Relaxed surfaces of Y5Te7 (C2/m)

Miller indices refer to the conventional cell with roughly a = 14.3 Å, b = 4.3 Å, c = 12.9 Å, beta = 95.8°. A slab's termination, or an adsorbate's site, needn't be the most stable one. Unless it was free, the lattice is the bulk crystal's, which may come from another functional.

A (311) slab (28 Te and 20 Y atoms), relaxed in r2SCAN+rVV10:
48
Lattice="9.6743 0 0 1.9966 13.49 0 0 0 24.59" pbc="T T F"
Te 9.499 9.519 7.117
Te 1.812 3.83 7.199
Te 5.85 1.8 7.613
Te 5.851 11.645 7.593
Te 2.007 13.487 7.592
Te 7.767 5.789 7.659
Te 3.853 7.722 7.669
Y 1.036 6.77 7.83
Y 6.692 8.68 7.846
Y 2.866 1.082 7.867
Y 8.726 2.905 7.877
Y 8.827 12.356 7.878
Y 3.885 7.712 10.712
Te 2.895 10.618 10.74
Y 5.791 11.585 10.705
Y 11.664 13.474 10.712
Te 2.88 1.08 10.815
Y 5.839 1.946 10.777
Te 8.755 2.899 10.844
Te 4.855 4.803 10.779
Y 7.734 5.795 10.758
Te 10.651 6.745 10.776
Te 6.804 8.703 10.815
Te 8.77 12.432 10.822
Te 9.69 9.634 13.746
Te 9.674 0.1 13.768
Te 5.875 1.914 13.85
Te 1.967 3.83 13.775
Te 7.794 5.787 13.814
Y 1.036 6.737 13.832
Te 3.916 7.73 13.811
Y 2.931 10.586 13.813
Te 5.89 11.452 13.775
Y 2.979 0.947 13.885
Y 4.885 4.821 13.878
Y 8.778 12.549 13.878
Y 9.618 0.177 16.712
Y 2.078 3.853 16.744
Y 9.718 9.628 16.713
Y 5.904 11.451 16.723
Y 7.734 5.763 16.76
Te 4.917 4.811 16.921
Te 1.003 6.744 16.931
Te 2.919 0.888 16.997
Te 2.92 10.732 16.977
Te 8.76 12.535 16.998
Te 6.958 8.702 17.391
Te 8.946 3.013 17.473

A (001) slab (7 Te and 5 Y atoms), relaxed in r2SCAN+rVV10 with the first 4 atoms held:
12
Lattice="4.3253 0 0 -2.1627 7.1762 0 0 0 26.3471" pbc="T T F"
Te 2.163 4.525 11.344
Te 0 1.223 13.172
Y 2.163 3.188 14.054
Te 0 5.223 14.954
Te 0 4.016 7.618
Y 2.163 5.76 8.69
Te 2.163 0.686 9.258
Y 0 2.567 10.309
Y 2.163 7.173 15.992
Te 2.163 1.958 16.988
Y 0 4.059 17.682
Te 2.163 5.823 18.742

A (10-1) slab (21 Te and 15 Y atoms), relaxed in r2SCAN+rVV10:
36
Lattice="4.3253 0 0 0 18.3919 0 0 0 29.7375" pbc="T T F"
Te 0 10.874 7.654
Te 2.163 18.244 8.403
Y 2.163 9.064 8.607
Te 0 6.793 8.656
Y 0 16.373 9.301
Te 2.163 14.189 9.52
Y 2.163 5.115 10.014
Y 0 12.198 10.416
Te 0 3.02 10.488
Y 2.163 0.927 11.241
Te 2.163 10.165 11.311
Te 0 17.283 12.087
Te 2.163 6.191 12.707
Te 0 13.261 13.368
Y 0 4.118 13.482
Y 2.163 11.225 14.146
Te 2.163 2.056 14.167
Y 0 0 14.869
Te 0 9.196 14.869
Y 2.163 7.167 15.592
Te 2.163 16.336 15.571
Y 0 14.274 16.256
Te 0 5.131 16.37
Te 2.163 12.201 17.031
Te 0 1.109 17.65
Te 2.163 8.227 18.426
Y 2.163 17.464 18.497
Te 0 15.372 19.25
Y 0 6.194 19.322
Y 2.163 13.277 19.724
Te 2.163 4.203 20.217
Y 0 2.018 20.436
Y 2.163 9.328 21.13
Te 0 11.599 21.082
Te 2.163 0.148 21.335
Te 0 7.518 22.084

A (10-2) slab (28 Te and 20 Y atoms), relaxed in r2SCAN+rVV10:
48
Lattice="4.3253 0 0 0 30.3521 0 0 0 24.5509" pbc="T T F"
Te 0 26.124 7.141
Te 0 12.853 7.262
Te 0 21.939 7.498
Te 0 8.709 7.586
Te 0 17.024 7.559
Te 0 4.479 7.67
Te 0 30.297 7.655
Y 2.163 23.97 7.803
Y 2.163 15.014 7.947
Y 2.163 28.234 7.859
Y 2.163 6.516 8.005
Y 2.163 10.831 8.023
Te 2.163 19.533 10.524
Y 0 21.698 10.521
Y 0 17.384 10.576
Y 0 0.001 10.669
Te 2.163 2.202 10.729
Y 0 4.394 10.682
Te 2.163 23.905 10.739
Y 0 8.767 10.775
Te 2.163 28.157 10.804
Te 2.163 10.961 10.918
Te 2.163 15.182 10.871
Te 2.163 6.565 11.004
Te 0 26.005 13.547
Te 0 21.608 13.633
Te 0 4.412 13.747
Te 0 17.388 13.68
Te 0 0.015 13.822
Te 0 8.665 13.812
Y 2.163 23.802 13.776
Y 2.163 2.216 13.882
Y 2.163 28.176 13.869
Y 2.163 10.871 14.029
Te 0 13.036 14.027
Y 2.163 15.185 13.975
Y 0 21.738 16.528
Y 0 26.054 16.546
Y 0 17.556 16.604
Y 0 4.335 16.692
Y 0 8.599 16.748
Te 2.163 2.272 16.896
Te 2.163 28.09 16.88
Te 2.163 15.545 16.991
Te 2.163 23.86 16.964
Te 2.163 10.631 17.053
Te 2.163 19.716 17.289
Te 2.163 6.445 17.41

A (511) slab (35 Te and 25 Y atoms), relaxed in r2SCAN+rVV10:
60
Lattice="12.9779 0 0 2.93 13.3185 0 0 0 27.1769" pbc="T T F"
Te 10.493 7.483 7.6
Te 11.626 1.772 8.171
Y 11.298 4.704 8.303
Te 1.196 5.24 8.281
Y 13.262 7.977 8.661
Te 2.886 9.265 8.914
Y 1.457 2.373 9.175
Te 5.137 12.804 9.197
Te 4.393 3.112 9.596
Y 5.709 9.887 9.801
Te 8.624 10.628 9.802
Te 6.512 6.914 9.875
Y 5.018 0.174 10.217
Te 7.907 1.059 10.529
Y 9.389 7.816 10.517
Y 7.118 4.002 10.562
Te 10.051 4.785 10.985
Y 10.798 1.797 11.117
Te 12.269 8.534 11.327
Te 14.427 12.229 11.549
Y 2.216 9.294 11.939
Te 0.677 2.721 11.983
Y 4.324 13.011 12.209
Te 2.911 6.326 12.252
Y 3.618 3.403 12.651
Te 5.08 10.082 12.696
Y 5.805 7.136 12.892
Te 4.299 0.37 13.068
Te 6.495 4.179 13.435
Y 7.208 1.224 13.588
Te 8.673 7.883 13.588
Te 10.851 11.587 13.742
Te 10.117 2.078 14.108
Y 11.54 8.63 14.285
Te 12.266 5.684 14.481
Y 13.728 12.363 14.526
Te 14.435 9.44 14.925
Y 13.022 2.755 14.968
Y 2.152 6.472 15.238
Te 3.69 13.045 15.194
Te 2.919 3.537 15.628
Te 5.077 7.232 15.85
Y 3.617 0.651 16.06
Te 7.295 10.981 16.192
Te 6.509 1.389 16.648
Y 10.228 11.764 16.615
Y 7.957 7.95 16.66
Y 9.397 2.273 16.96
Te 10.834 8.852 17.302
Te 8.722 5.138 17.375
Y 11.637 5.879 17.376
Te 12.952 12.654 17.581
Y 12.959 0.074 18.002
Te 12.208 2.962 17.979
Te 1.482 6.501 18.263
Y 4.083 7.789 18.516
Te 3.172 10.526 18.896
Y 6.048 11.062 18.873
Te 2.79 0.675 19.006
Te 6.853 8.283 19.577

A (20-1) slab (28 Te and 20 Y atoms), relaxed in r2SCAN+rVV10:
48
Lattice="8.6507 0 0 2.1627 14.1867 0 0 0 28.3257" pbc="T T F"
Te 2.165 8.731 8.132
Te 6.487 8.743 8.144
Y 2.161 13.965 8.178
Te 4.402 12.413 8.967
Te 8.574 12.424 8.986
Y 4.327 7.327 9.658
Y 8.651 7.338 9.662
Te 4.329 1.896 9.925
Te 8.646 2.01 9.921
Y 2.164 10.744 10.42
Y 6.485 10.72 10.458
Te 2.156 5.439 10.715
Te 6.496 5.453 10.731
Y 2.221 0.316 11.339
Y 6.429 0.334 11.368
Te 4.315 9.146 11.955
Te 8.66 9.153 11.957
Y 4.33 3.868 12.236
Y 8.651 3.962 12.331
Te 2.165 12.842 12.752
Te 6.487 12.819 12.785
Te 2.151 2.24 13.691
Te 6.505 2.274 13.717
Y 4.306 11.17 14.161
Y 8.67 11.177 14.165
Te 4.309 5.886 14.609
Te 8.662 5.92 14.635
Te 6.489 9.527 15.541
Te 2.161 9.504 15.574
Y 2.163 4.198 15.995
Y 6.483 4.292 16.09
Te 4.316 13.193 16.369
Te 8.661 13.201 16.371
Y 4.385 7.826 16.957
Y 8.593 7.844 16.986
Te 4.317 2.707 17.595
Te 8.658 2.721 17.61
Y 2.161 11.602 17.906
Y 6.491 11.626 17.868
Te 2.167 6.15 18.405
Te 6.484 6.264 18.4
Y 2.163 0.821 18.664
Y 6.487 0.833 18.667
Te 4.402 9.922 19.339
Te 8.575 9.934 19.358
Y 2.164 8.381 20.148
Te 2.16 13.616 20.194
Te 6.49 13.604 20.182

A (20-3) slab (21 Te and 15 Y atoms), relaxed in r2SCAN+rVV10 with the first 12 atoms held:
36
Lattice="4.3253 0 0 2.1627 24.047 0 0 0 26.2966" pbc="T T F"
Te 2.163 6.507 11.492
Y 4.325 4.375 11.801
Te 2.163 2.175 12.129
Y 0 0 12.347
Te 4.325 21.872 12.565
Y 2.163 19.672 12.893
Te 4.325 17.54 13.201
Te 4.325 13.289 13.732
Y 2.163 11.124 13.994
Te 4.325 8.993 14.268
Y 2.163 6.862 14.542
Te 4.325 4.697 14.804
Te 4.325 12.166 7.59
Te 4.325 7.959 7.684
Y 2.163 10.186 8.132
Te 4.325 3.841 8.587
Y 2.163 6.01 8.642
Y 2.163 1.68 9.219
Te 2.163 23.681 9.295
Te 2.163 19.252 9.877
Te 2.163 15.046 10.096
Y 4.325 17.238 10.28
Y 4.325 12.924 10.559
Te 2.163 10.756 10.999
Te 4.325 0.47 15.309
Y 4.325 22.333 15.691
Te 2.163 20.115 16.043
Y 4.325 17.954 16.087
Y 4.325 13.726 16.613
Te 2.163 11.738 17.039
Te 2.163 15.997 17.017
Te 2.163 7.124 17.603
Y 4.325 5.084 17.707
Y 4.325 0.81 18.224
Te 2.163 3.01 18.628
Te 4.325 22.831 18.688

A (201) slab (28 Te and 20 Y atoms), relaxed in r2SCAN+rVV10:
48
Lattice="8.6507 0 0 -2.1627 15.3704 0 0 0 27.3225" pbc="T T F"
Te 6.488 5.834 7.614
Te 0.004 14.815 8.491
Te 4.321 14.807 8.489
Te 0.001 9.141 9.316
Te 4.327 9.142 9.318
Y 0.014 12.099 9.575
Y 4.308 12.097 9.582
Y -0.246 6.06 9.752
Y 4.571 6.059 9.755
Te -0.004 3.021 10.135
Te 4.332 3.024 10.137
Y -0.002 0.027 10.552
Y 4.327 0.032 10.563
Te 2.158 12.426 11.544
Te 6.489 12.42 11.5
Y 2.162 9.3 11.563
Y 6.49 9.329 11.582
Te 2.162 6.296 11.667
Te 6.489 6.329 12.028
Y 2.16 3.328 12.28
Y 6.491 3.284 12.319
Te 2.166 0.285 12.811
Te 6.485 0.254 12.813
Te 0.008 9.645 13.662
Te 4.318 9.645 13.66
Te 4.323 3.635 14.511
Te 0.003 3.666 14.509
Y -0.003 0.636 15.003
Y 4.328 0.591 15.043
Te 6.487 12.961 15.295
Y 6.486 9.961 15.74
Te 2.163 12.994 15.655
Te 2.168 6.864 15.778
Te 6.487 6.87 15.823
Y 2.163 9.99 15.76
Y 2.161 3.887 16.759
Y 6.49 3.892 16.77
Te 2.156 0.896 17.186
Te 6.492 0.899 17.187
Y -0.245 13.231 17.567
Y 4.571 13.23 17.57
Y 0.018 7.193 17.741
Y 4.311 7.191 17.747
Te -0.001 10.148 18.005
Te 4.324 10.149 18.006
Te 0.004 4.483 18.833
Te 4.321 4.475 18.831
Te 6.489 13.456 19.708

A (20-5) slab (35 Te and 25 Y atoms), relaxed in r2SCAN+rVV10 with the first 22 atoms held:
60
Lattice="4.3253 0 0 2.1627 36.9761 0 0 0 27.4293" pbc="T T F"
Te 2.163 14.152 11.547
Y 4.325 16.324 11.74
Te 2.163 18.465 11.915
Y 4.325 20.607 12.089
Te 2.163 22.779 12.283
Te 2.163 27.047 12.648
Y 4.325 29.196 12.789
Te 2.163 31.417 12.925
Y 4.325 33.59 13.164
Te 2.163 35.762 13.403
Y 2.163 1.007 13.539
Te 4.325 3.156 13.681
Te 4.325 7.425 14.045
Y 2.163 9.597 14.239
Te 4.325 11.738 14.413
Y 2.163 13.879 14.588
Te 4.325 16.052 14.782
Te 4.325 20.32 15.146
Y 2.163 22.469 15.288
Te 4.325 24.69 15.424
Y 2.163 26.863 15.663
Te 4.325 29.035 15.902
Te 4.325 3.733 7.607
Te 4.325 7.969 7.81
Te 4.325 12.2 7.785
Y 2.163 5.738 8.097
Y 2.163 10.091 8.331
Y 2.163 14.344 8.639
Te 4.325 16.375 8.634
Te 4.325 25.234 8.886
Te 4.325 20.996 9.04
Y 2.163 23.016 9.363
Y 2.163 27.318 9.72
Te 4.325 29.384 9.745
Te 4.325 33.892 10.109
Te 2.163 1.168 10.368
Y 2.163 35.913 10.44
Y 4.325 3.388 10.624
Y 4.325 7.744 11.007
Te 2.163 5.536 11.086
Te 2.163 9.938 11.213
Y 2.163 31.218 16.078
Te 4.325 33.44 16.167
Te 2.163 0.669 16.507
Y 4.325 2.897 16.823
Y 4.325 7.234 16.955
Te 2.163 5.025 17.183
Te 2.163 9.247 17.298
Te 2.163 13.849 17.698
Y 4.325 15.878 17.689
Y 4.325 20.137 18.033
Y 4.325 24.531 18.373
Te 2.163 18.027 18.547
Te 2.163 22.27 18.535
Te 2.163 26.546 18.723
Te 2.163 31.012 19.098
Y 4.325 33.077 19.088
Y 2.163 0.353 19.426
Te 4.325 2.357 19.835
Te 2.163 35.138 19.955

A (10-3) slab (35 Te and 25 Y atoms), relaxed in r2SCAN+rVV10 with the first 22 atoms held:
60
Lattice="4.3253 0 0 0 43.7746 0 0 0 25.5211" pbc="T T F"
Y 2.163 26.637 10.946
Te 2.163 4.777 11.012
Y 0 6.987 11.275
Te 0 28.795 11.264
Te 2.163 9.124 11.539
Te 0 33.035 11.871
Te 2.163 13.365 12.147
Y 2.163 35.173 12.135
Te 0 37.383 12.398
Y 0 15.523 12.464
Te 2.163 17.651 12.761
Y 2.163 39.538 12.761
Y 0 19.778 13.057
Te 0 41.693 13.123
Y 2.163 0.128 13.386
Te 2.163 21.936 13.374
Te 0 2.266 13.65
Te 2.163 26.177 13.982
Y 0 28.314 14.246
Te 0 6.506 14.257
Te 2.163 30.524 14.509
Y 2.163 8.664 14.575
Te 0 3.139 7.542
Te 2.163 27.276 7.916
Te 0 7.376 8.044
Te 2.163 31.504 8.01
Y 2.163 5.134 8.074
Te 0 11.594 8.264
Y 0 29.264 8.374
Y 2.163 9.46 8.662
Y 0 33.528 8.977
Te 2.163 35.592 9.128
Y 2.163 13.674 9.245
Te 0 15.701 9.352
Te 2.163 40.001 9.725
Te 0 20.348 10.034
Te 2.163 0.456 10.22
Y 0 42.001 10.167
Te 0 24.53 10.419
Y 2.163 22.346 10.468
Y 0 2.65 10.552
Y 0 32.651 14.969
Te 0 10.771 15.102
Y 2.163 12.955 15.053
Te 2.163 34.845 15.301
Y 0 37.074 15.354
Te 0 14.953 15.487
Te 2.163 39.075 15.796
Te 0 19.6 16.169
Y 2.163 21.627 16.276
Te 2.163 43.484 16.393
Y 0 1.773 16.544
Y 2.163 25.842 16.859
Y 0 6.037 17.147
Te 0 23.707 17.257
Y 2.163 30.167 17.447
Te 2.163 3.797 17.511
Te 0 27.925 17.477
Te 2.163 8.025 17.606
Te 0 32.162 17.979

A (510) slab (35 Te and 25 Y atoms), relaxed in r2SCAN+rVV10 with the first 22 atoms held:
60
Lattice="12.9329 0 0 0.6763 12.9603 0 0 0 27.0426" pbc="T T F"
Y 10.759 0.152 11.343
Te 2.865 7.745 11.62
Y 7.188 2.493 11.723
Te 12.141 10.145 11.911
Te 8.613 12.52 12.24
Y 12.933 7.218 12.419
Te 4.32 1.915 12.598
Te 0.792 4.29 12.926
Y 5.745 11.942 13.115
Te 10.068 6.69 13.217
Y 1.497 1.323 13.495
Te 6.466 9.022 13.611
Y 10.759 3.761 13.727
Te 2.865 11.354 14.004
Y 7.188 6.102 14.107
Te 11.465 0.794 14.296
Te 7.936 3.169 14.624
Y 12.933 10.827 14.803
Te 4.32 5.524 14.982
Te 0.792 7.899 15.31
Y 5.068 2.591 15.499
Te 10.068 10.299 15.601
Te 4.901 7.158 7.893
Te 1.34 9.91 8.007
Y 13.43 12.668 8.132
Te 2.099 4.048 8.185
Te 10.589 12.458 8.298
Te 6.429 1.901 8.766
Y 2.043 7.078 8.82
Y 4.923 4.4 9.018
Y 11.385 9.552 9.172
Te 8.461 9.038 9.329
Te 12.032 6.576 9.503
Y 7.824 11.972 9.454
Y 12.85 3.731 10.191
Te 4.968 11.278 10.152
Te 0.859 0.793 10.596
Y 5.802 8.355 10.606
Te 10.032 3.08 10.792
Y 2.101 10.726 11.042
Te 6.539 5.435 11.244
Y 1.478 4.931 15.95
Te 6.444 12.628 15.956
Y 10.772 7.338 16.259
Te 2.211 2.007 16.421
Y 7.114 9.706 16.642
Te 11.51 4.365 16.671
Y 12.283 1.424 17.049
Te 7.904 6.768 17.044
Te 0.865 11.524 17.69
Y 4.994 6.095 17.828
Te 4.46 9.059 17.862
Y 1.531 8.524 18.109
Y 7.221 0.641 18.332
Te 5.8 3.206 18.424
Y 10.862 10.908 18.429
Te 2.191 5.664 18.772
Te 10.055 0.999 18.939
Te 11.641 8.107 19.087
Te 7.984 10.819 19.354
